Relaxed structures from a DFT study of Cl on O's site in amorphous In-Ga-Zn oxide (In:Ga:Zn = 3:1:1)

They can include metastable forms and reference structures, such as a clean host or a free molecule. Learned potentials proposed many of the starting structures, and made any amorphous part.

A periodic cell (ClGa14In42O97Zn14, charge +1), relaxed in r2SCAN:
168
Lattice="13.0071 0 0 0 13.0071 0 0 0 13.0071" pbc="T T T"
O 3.171 5.824 0.043
O 2.272 8.511 0.026
O 6.276 10.48 0.117
O 8.102 8.259 0.238
Zn 8.247 10.201 0.177
O 11.797 0.78 0.261
O 3.617 11.262 0.252
O 10.328 5.74 0.476
Ga 5.005 5.98 0.564
Ga 11.625 7.086 0.62
Zn 11.469 10.341 0.606
Ga 1.804 6.85 0.708
O 9.056 0.736 0.799
O 6.913 5.484 0.753
Ga 8.101 2.245 0.854
In 3.277 3.435 0.924
In 1.815 10.334 0.944
In 12.693 2.496 0.98
O 1.24 3.853 1.015
O 5.385 7.692 1.27
O 1.556 12.593 1.267
Ga 3.244 0.361 1.382
Ga 5.074 10.961 1.401
O 6.338 2.232 1.493
O 12.012 8.716 1.5
Zn 10.594 0.418 1.935
O 4.502 4.778 2.026
In 7.435 7.291 1.987
O 11.597 11.727 2.119
Cl 8.557 11.334 2.155
O 4.801 12.656 2.2
O 8.647 3.404 2.251
O 11.781 3.72 2.367
In 6.571 4.186 2.384
In 10.101 5.028 2.442
O 1.81 6.685 2.519
O 3.456 1.964 2.576
O 11.913 6.442 2.656
In 0.436 5.034 2.927
O 1.155 10.106 2.858
O 4.468 10.113 2.89
O 9.129 6.78 3.022
O 0.324 1.583 3.071
In 0.478 12.192 3.167
In 5.547 1.371 3.272
Ga 12.237 8.172 3.256
In 3.516 5.855 3.51
O 6.404 6.035 3.481
O 7.458 9.013 3.585
Zn 10.62 11.07 3.648
O 10.394 1.17 3.737
Ga 2.048 1.788 3.818
O 2.117 4.181 3.835
O 2.313 12.909 3.848
O 10.952 9.231 4.147
O 7.254 0.39 4.162
In 8.663 2.365 4.223
In 11.861 2.694 4.247
In 5.484 8.692 4.153
Zn 2.113 9 4.169
O 6.574 3.138 4.277
O 3.646 7.787 4.449
In 7.467 11.255 4.381
In 3.918 11.694 4.376
O 9.965 4.099 4.468
In 9.19 8.142 4.572
O 0.316 8.164 4.821
O 12.246 11.784 4.854
O 12.599 4.627 5.014
O 9.356 11.544 5.142
O 4.756 0.598 5.167
O 5.682 10.6 5.235
In 6.33 5.164 5.343
O 4.231 5.232 5.374
O 2.614 10.451 5.375
Zn 10.832 0.072 5.49
O 1.93 2.1 5.626
Ga 10.904 5.171 5.665
O 10.471 6.951 5.767
In 12.438 9.945 5.765
In 2.124 4.306 5.945
O 6.107 7.406 5.895
O 11.839 1.757 6.106
In 6.814 0.861 6.226
O 8.719 1.721 6.228
O 8.576 9.047 6.444
O 1.978 6.357 6.513
In 3.96 7.054 6.55
In 3.589 1.315 6.796
Ga 0.565 7.417 6.775
O 7.065 4.356 7.033
Zn 0.408 1.923 7.186
Ga 7.272 7.936 7.206
O 0.718 9.17 7.245
Zn 5.415 10.633 7.187
O 3.576 3.48 7.31
O 10.469 4.469 7.329
O 11.013 10.019 7.294
In 9.128 11.183 7.257
O 7.047 12.063 7.339
In 2.374 10.49 7.427
O 10.556 12.792 7.508
In 10.306 1.983 7.629
O 0.832 3.955 7.621
In 10.303 7.974 7.639
O 5.565 1.635 7.738
O 3.783 8.903 7.688
O 4.023 12.022 7.673
O 12.268 6.84 8.008
O 0.911 11.888 8.015
O 8.474 6.854 8.058
O 4.994 6.166 8.243
Zn 12.012 11.654 8.222
O 2.016 1.424 8.269
In 5.412 3.95 8.275
O 6.342 9.151 8.275
In 12.13 4.61 8.576
In 8.5 4.841 8.568
O 12.076 2.395 8.874
In 2.247 3.35 9.045
In 5.61 12.966 9.025
O 9.337 3.01 9.13
In 4.739 7.903 9.328
O 8.806 10.819 9.297
In 1.876 12.883 9.618
O 10.329 8.392 9.696
Ga 7.223 10.066 9.672
O 6.902 3.986 9.815
O 4.159 3.397 9.928
O 11.958 11.136 10.089
O 5.885 11.218 10.102
O 2.986 6.928 10.159
In 12.135 7.455 10.311
O 3.881 0.195 10.399
Zn 10.281 10.31 10.434
In 8.203 2.076 10.513
O 11.872 5.413 10.464
O 0.775 8.654 10.547
O 2.171 10.947 10.495
O 6.45 1.064 10.68
O 9.901 0.814 10.775
In 11.782 1.685 10.819
O 1.755 4.237 10.821
O 7.349 8.64 10.788
Ga 0.417 10.437 10.847
O 8.882 5.625 10.87
O 0.572 0.654 11.035
In 3.665 5.176 11.072
O 4.275 9.083 11.08
Ga 2.488 8.323 11.205
In 4.156 11.233 11.254
In 4.722 1.968 11.424
In 9.125 7.614 11.423
In 7.033 4.855 11.716
O 5.509 6.429 11.651
Zn 0.27 4.703 11.892
Zn 10.355 4.674 11.852
O 11.828 3.338 12.146
O 11.072 8.028 12.093
O 8.289 3.196 12.293
Zn 9.845 12.792 12.342
O 4.882 3.876 12.433
In 5.968 8.474 12.383
O 9.911 10.845 12.39
O 0.181 10.802 12.659
Zn 0.388 12.798 12.731
O 0.227 6.378 12.916
O 3.38 1.523 12.961

A periodic cell (ClGa14In42O97Zn14, charge +1), relaxed in HSE06:
168
Lattice="13.0071 0 0 0 13.0071 0 0 0 13.0071" pbc="T T T"
O 2.254 8.511 0.03
O 3.185 5.847 0.056
O 6.28 10.453 0.128
O 8.111 8.226 0.235
Zn 8.248 10.168 0.179
O 3.63 11.239 0.234
O 11.833 0.83 0.302
O 10.357 5.724 0.494
Ga 5.019 5.967 0.572
Ga 11.632 7.08 0.61
Zn 11.474 10.348 0.61
Ga 1.807 6.848 0.723
O 9.058 0.735 0.805
O 6.914 5.458 0.76
Ga 8.091 2.235 0.863
In 1.827 10.349 0.923
In 12.706 2.545 0.983
In 3.288 3.43 0.955
O 1.267 3.854 1.067
O 5.412 7.677 1.263
O 1.572 12.596 1.263
Ga 3.245 0.378 1.396
Ga 5.078 10.967 1.392
O 6.339 2.221 1.525
O 11.977 8.704 1.501
Zn 10.613 0.441 1.934
O 4.504 4.784 2.046
In 7.442 7.27 1.984
O 11.597 11.732 2.117
Cl 8.55 11.334 2.155
O 4.797 12.664 2.189
O 8.649 3.396 2.251
O 11.786 3.725 2.386
In 6.575 4.171 2.39
In 10.1 5.024 2.449
O 1.803 6.684 2.527
O 3.444 1.959 2.604
O 11.915 6.43 2.664
O 1.181 10.123 2.827
O 4.502 10.136 2.896
In 0.43 5.041 2.962
O 9.141 6.785 3.01
O 0.321 1.582 3.104
In 0.479 12.176 3.154
In 5.548 1.363 3.289
Ga 12.201 8.155 3.252
In 3.498 5.858 3.512
O 6.462 5.996 3.484
O 7.455 8.998 3.584
Zn 10.612 11.06 3.635
O 10.392 1.179 3.745
Ga 2.038 1.748 3.841
O 2.105 4.228 3.877
O 2.3 12.884 3.858
O 10.924 9.217 4.141
O 7.24 0.38 4.179
In 8.662 2.368 4.227
In 5.488 8.716 4.162
Zn 2.11 9.005 4.153
In 11.854 2.693 4.255
O 6.577 3.122 4.278
O 3.664 7.789 4.424
In 7.475 11.263 4.37
In 3.928 11.697 4.365
O 9.945 4.099 4.468
In 9.165 8.131 4.571
O 0.3 8.177 4.798
O 12.247 11.757 4.838
O 12.56 4.618 5.024
O 9.35 11.531 5.143
O 4.743 0.59 5.168
O 5.708 10.614 5.227
In 6.316 5.155 5.334
O 4.233 5.245 5.368
O 2.669 10.434 5.363
Zn 10.85 0.063 5.482
O 1.959 2.109 5.637
Ga 10.875 5.17 5.665
In 12.396 9.921 5.743
O 10.435 6.946 5.768
O 6.099 7.413 5.886
In 2.156 4.315 5.965
O 11.841 1.759 6.114
In 6.825 0.857 6.236
O 8.72 1.714 6.218
O 8.562 9.029 6.45
O 1.977 6.369 6.496
In 3.959 7.066 6.526
In 3.604 1.33 6.801
Ga 0.573 7.434 6.768
O 7.034 4.366 7.025
Zn 0.421 1.949 7.182
Ga 7.248 7.932 7.215
O 0.715 9.192 7.198
Zn 5.463 10.688 7.178
In 9.135 11.177 7.25
O 3.593 3.488 7.325
O 10.46 4.501 7.345
O 11.001 9.998 7.281
O 7.064 12.071 7.342
In 2.382 10.494 7.395
O 10.568 12.772 7.499
In 10.307 1.946 7.627
O 0.854 3.963 7.636
In 10.273 7.963 7.63
O 5.563 1.618 7.727
O 3.722 8.868 7.69
O 4.033 12.012 7.683
O 12.27 6.859 7.986
O 0.936 11.878 8.024
O 8.45 6.843 8.06
O 4.982 6.19 8.225
Zn 12.031 11.62 8.216
O 2.031 1.431 8.277
In 5.409 3.994 8.293
O 6.313 9.15 8.281
In 12.137 4.622 8.546
In 8.489 4.825 8.529
O 12.046 2.424 8.877
In 2.27 3.35 9.05
In 5.585 12.982 9.039
O 9.253 2.96 9.054
In 4.682 7.909 9.305
O 8.792 10.806 9.276
In 1.875 12.886 9.618
O 10.322 8.379 9.68
Ga 7.204 10.072 9.667
O 6.906 4.042 9.812
O 4.175 3.41 9.936
O 11.962 11.086 10.073
O 5.881 11.238 10.108
O 2.99 6.905 10.19
In 12.131 7.476 10.275
O 3.871 0.198 10.409
O 11.911 5.435 10.428
Zn 10.266 10.308 10.42
In 8.193 2.084 10.511
O 2.164 10.968 10.515
O 0.781 8.648 10.552
O 6.432 1.097 10.662
O 9.909 0.856 10.799
In 11.791 1.707 10.819
O 1.782 4.214 10.825
O 7.373 8.681 10.816
O 8.905 5.626 10.894
Ga 0.423 10.43 10.854
O 0.542 0.633 11.015
In 3.671 5.165 11.105
O 4.272 9.071 11.07
Ga 2.486 8.301 11.223
In 4.145 11.223 11.24
In 4.713 1.976 11.433
In 9.126 7.616 11.413
In 7.061 4.871 11.719
O 5.526 6.414 11.668
Zn 10.413 4.724 11.841
Zn 0.289 4.734 11.851
O 11.86 3.358 12.129
O 11.075 7.99 12.066
O 8.221 3.164 12.291
Zn 9.806 12.791 12.335
In 5.973 8.459 12.379
O 9.902 10.845 12.383
O 4.849 3.869 12.456
O 0.184 10.81 12.66
Zn 0.383 12.812 12.738
O 0.238 6.369 12.929
O 3.396 1.534 12.98

A periodic cell (ClGa14In42O97Zn14, charge -1), relaxed in r2SCAN:
168
Lattice="13.0071 0 0 0 13.0071 0 0 0 13.0071" pbc="T T T"
O 3.435 11.581 0.233
O 8.032 8.283 0.305
O 11.904 0.86 0.356
Ga 4.944 5.866 0.413
O 10.3 5.771 0.518
O 1.261 3.729 0.553
Ga 1.81 6.84 0.636
Zn 11.581 10.509 0.629
O 6.885 5.449 0.709
Ga 11.578 7.15 0.678
In 3.236 3.375 0.836
O 9.108 0.698 0.865
Ga 8.13 2.198 0.875
In 12.648 2.654 1.095
O 5.234 7.577 1.111
Zn 8.841 9.867 1.072
In 1.969 10.271 1.141
Ga 3.197 0.295 1.289
Ga 4.951 11.01 1.315
O 6.348 2.142 1.481
O 11.588 8.852 1.537
O 1.478 12.576 1.465
Cl 7.296 11.689 1.61
O 4.45 4.691 1.914
Zn 10.669 0.508 1.954
In 7.246 7.225 2.016
O 8.662 3.413 2.229
O 11.521 11.771 2.225
In 6.53 4.106 2.31
O 4.64 12.625 2.334
O 1.947 6.759 2.433
O 3.366 1.94 2.545
O 11.923 3.98 2.506
In 10.093 5.096 2.483
O 11.903 6.701 2.64
O 3.954 10.091 2.592
O 0.909 9.793 2.904
O 0.292 1.648 3.115
O 8.979 6.785 3.088
O 8.943 9.894 3.101
Ga 12.481 8.474 3.162
In 5.528 1.341 3.268
In 0.357 12.305 3.251
In 3.637 5.842 3.445
O 6.274 5.868 3.414
In 0.402 5.583 3.476
O 10.435 1.304 3.718
In 5.515 8.75 3.726
Zn 10.579 10.982 3.717
Ga 2.032 1.726 3.825
O 2.053 4.39 3.881
O 7.324 0.46 4.125
In 7.615 11.333 4.112
O 2.174 12.876 4.086
In 8.66 2.393 4.221
Zn 2.137 8.816 4.218
In 11.887 2.82 4.288
O 6.577 3.107 4.254
In 3.867 11.673 4.3
O 3.777 7.764 4.408
In 9.48 8.264 4.436
O 11.377 9.311 4.421
O 9.904 4.163 4.502
O 0.535 7.589 4.684
O 5.754 10.641 4.94
O 12.227 11.951 4.959
O 4.78 0.563 5.123
O 12.502 4.708 5.215
O 9.372 11.701 5.188
In 6.407 5.126 5.329
O 4.296 5.169 5.349
O 2.598 10.376 5.3
Zn 10.724 0.185 5.509
O 1.99 2.155 5.6
Ga 10.785 5.193 5.775
O 10.474 6.977 5.765
O 6.243 7.285 5.826
In 2.311 4.317 5.977
In 12.537 10.219 5.983
O 11.829 1.811 6.124
In 6.886 0.801 6.196
O 8.807 1.674 6.223
O 8.663 9.069 6.293
In 4.099 7.055 6.46
Ga 0.598 7.286 6.611
O 2.125 6.317 6.663
In 3.619 1.215 6.755
O 7.138 4.296 7.028
O 0.813 9.066 7.046
Zn 5.5 10.555 6.987
Zn 0.45 1.925 7.098
Ga 7.404 7.906 7.072
O 3.65 3.354 7.314
In 9.135 11.174 7.265
O 7.057 11.993 7.292
O 10.47 4.461 7.435
O 11.032 10.06 7.418
In 2.444 10.431 7.375
O 4.04 11.985 7.513
O 0.882 3.883 7.566
In 10.391 7.977 7.64
O 3.919 8.924 7.581
O 10.556 12.816 7.614
O 5.623 1.557 7.7
In 10.356 1.995 7.705
O 12.324 6.802 7.94
O 8.564 6.843 8.017
O 0.865 11.717 8.031
O 6.457 9.107 8.141
O 1.998 1.298 8.204
In 5.459 3.893 8.247
O 5.021 6.099 8.208
Zn 11.941 11.705 8.432
In 12.242 4.612 8.587
In 8.532 4.833 8.601
O 12.112 2.4 8.968
In 2.255 3.215 9.005
In 5.608 12.878 8.961
O 9.338 2.97 9.188
In 4.789 7.856 9.258
O 8.827 10.778 9.34
Ga 7.233 9.987 9.62
In 1.872 12.798 9.615
O 10.35 8.363 9.705
O 6.914 3.931 9.793
O 4.153 3.328 9.9
O 5.845 11.108 9.944
O 2.96 6.927 10.047
O 3.897 0.134 10.332
O 11.94 11.114 10.272
In 12.141 7.428 10.376
In 8.207 1.995 10.527
O 11.877 5.4 10.466
O 0.754 8.658 10.547
Zn 10.261 10.236 10.546
O 2.194 10.906 10.513
O 6.461 0.969 10.646
O 1.671 4.318 10.604
O 7.299 8.516 10.706
O 9.912 0.756 10.88
In 11.79 1.677 10.932
In 3.62 5.163 10.93
O 8.872 5.612 10.888
O 4.247 9.024 10.936
Ga 0.455 10.427 10.968
O 0.575 0.578 11.056
Ga 2.497 8.31 11.135
In 4.228 11.166 11.296
In 4.748 1.91 11.373
O 5.494 6.358 11.537
In 9.072 7.618 11.451
In 7.019 4.801 11.685
Zn 0.338 4.657 11.945
Zn 10.397 4.746 11.852
O 11.016 8.002 12.095
O 11.754 3.368 12.197
O 8.206 3.109 12.295
In 5.949 8.445 12.331
O 4.879 3.848 12.372
Zn 9.709 12.661 12.38
O 9.898 10.773 12.595
O 5.687 10.443 12.758
O 0.315 10.802 12.785
Zn 0.458 12.823 12.819
O 3.415 1.476 12.911
O 3.106 5.773 12.901
O 0.18 6.453 12.895
O 2.283 8.532 12.981

A periodic cell (ClGa14In42O97Zn14, charge -1), relaxed in HSE06:
168
Lattice="13.0071 0 0 0 13.0071 0 0 0 13.0071" pbc="T T T"
O 3.427 11.568 0.245
O 8.029 8.26 0.297
O 11.924 0.909 0.405
Ga 4.955 5.856 0.427
O 10.337 5.742 0.538
O 1.292 3.72 0.57
Zn 11.566 10.509 0.624
O 6.883 5.424 0.718
Ga 1.815 6.84 0.659
Ga 11.592 7.133 0.672
O 9.095 0.695 0.869
Ga 8.115 2.191 0.881
In 3.255 3.358 0.86
Zn 8.799 9.866 1.049
In 12.658 2.698 1.101
O 5.257 7.567 1.101
In 1.937 10.289 1.125
Ga 3.197 0.289 1.3
Ga 4.94 11.002 1.315
O 6.345 2.137 1.511
O 11.611 8.84 1.502
O 1.477 12.575 1.468
Cl 7.273 11.688 1.604
O 4.451 4.695 1.94
Zn 10.665 0.526 1.953
In 7.25 7.216 2.02
O 8.661 3.4 2.23
O 11.522 11.782 2.222
In 6.533 4.093 2.321
O 4.638 12.626 2.337
O 11.909 3.973 2.526
In 10.085 5.088 2.487
O 1.937 6.747 2.451
O 3.361 1.934 2.562
O 11.931 6.702 2.631
O 3.972 10.096 2.606
O 0.919 9.765 2.882
O 9.012 6.807 3.052
Ga 12.487 8.469 3.13
O 8.926 9.902 3.091
O 0.296 1.655 3.15
In 0.339 12.348 3.246
In 5.532 1.329 3.285
In 3.607 5.833 3.45
O 6.352 5.835 3.421
In 0.391 5.604 3.526
O 10.433 1.311 3.728
In 5.512 8.764 3.69
Zn 10.567 10.971 3.692
Ga 2.039 1.706 3.847
O 2.03 4.415 3.925
O 7.314 0.447 4.141
In 7.615 11.334 4.104
O 2.164 12.86 4.081
In 8.657 2.391 4.225
Zn 2.153 8.818 4.201
In 11.876 2.823 4.298
O 6.581 3.086 4.259
In 3.874 11.678 4.287
O 3.794 7.752 4.388
In 9.449 8.266 4.43
O 11.353 9.286 4.374
O 9.881 4.167 4.502
O 0.527 7.604 4.695
O 5.769 10.652 4.923
O 12.235 11.916 4.946
O 4.764 0.56 5.121
O 12.463 4.705 5.223
O 9.371 11.687 5.178
In 6.399 5.117 5.327
O 4.299 5.171 5.335
O 2.648 10.368 5.288
Zn 10.741 0.168 5.5
O 2.023 2.155 5.616
Ga 10.753 5.201 5.774
O 10.428 6.979 5.765
O 6.243 7.255 5.851
In 12.493 10.158 5.926
In 2.339 4.321 5.996
O 11.839 1.811 6.129
In 6.899 0.797 6.206
O 8.808 1.669 6.213
O 8.645 9.06 6.291
In 4.109 7.062 6.435
O 2.135 6.323 6.647
Ga 0.617 7.303 6.616
In 3.641 1.224 6.768
O 7.11 4.306 7.03
O 0.808 9.095 7.013
Zn 5.533 10.602 6.965
Zn 0.473 1.945 7.093
Ga 7.387 7.907 7.087
O 3.671 3.364 7.327
In 2.447 10.446 7.342
In 9.142 11.167 7.25
O 7.079 12 7.29
O 10.459 4.494 7.446
O 11.026 10.038 7.387
O 4.058 11.976 7.52
O 0.901 3.893 7.583
In 10.374 7.964 7.635
O 3.857 8.892 7.582
O 10.572 12.794 7.598
O 5.624 1.533 7.692
In 10.358 1.96 7.697
O 12.326 6.816 7.915
O 8.55 6.845 8.032
O 6.421 9.114 8.137
O 0.912 11.724 8.064
O 2.021 1.311 8.223
O 4.987 6.115 8.207
In 5.457 3.94 8.269
Zn 11.977 11.671 8.397
In 12.239 4.623 8.557
In 8.521 4.825 8.573
O 12.075 2.428 8.965
In 2.284 3.226 9.007
In 5.596 12.885 8.975
O 9.258 2.924 9.105
In 4.706 7.861 9.235
O 8.813 10.757 9.308
Ga 7.212 9.986 9.608
In 1.881 12.811 9.635
O 10.361 8.359 9.693
O 6.92 3.991 9.797
O 4.176 3.338 9.907
O 5.855 11.131 9.968
O 2.948 6.905 10.096
O 11.947 11.088 10.242
O 3.899 0.133 10.347
O 11.924 5.417 10.434
In 12.143 7.441 10.362
In 8.205 2.006 10.525
Zn 10.255 10.245 10.509
O 6.451 1.003 10.627
O 1.717 4.279 10.627
O 0.756 8.661 10.563
O 2.192 10.934 10.553
O 7.316 8.542 10.719
O 9.92 0.796 10.901
In 11.798 1.703 10.922
O 8.897 5.616 10.91
O 4.235 9.016 10.928
O 0.551 0.578 11.05
In 3.631 5.152 10.97
Ga 0.458 10.434 10.966
Ga 2.49 8.297 11.167
In 4.225 11.156 11.304
In 4.744 1.915 11.38
In 9.07 7.624 11.436
O 5.506 6.339 11.556
In 7.05 4.821 11.693
Zn 10.461 4.793 11.842
Zn 0.381 4.659 11.944
O 11.009 7.951 12.078
O 11.791 3.38 12.18
O 8.149 3.083 12.295
In 5.953 8.43 12.322
O 4.843 3.837 12.394
Zn 9.678 12.668 12.375
O 9.886 10.778 12.583
O 5.664 10.418 12.762
O 0.296 10.823 12.776
Zn 0.438 12.843 12.827
O 3.44 1.466 12.93
O 3.12 5.798 12.921
O 0.199 6.445 12.901
O 2.265 8.539 13.001
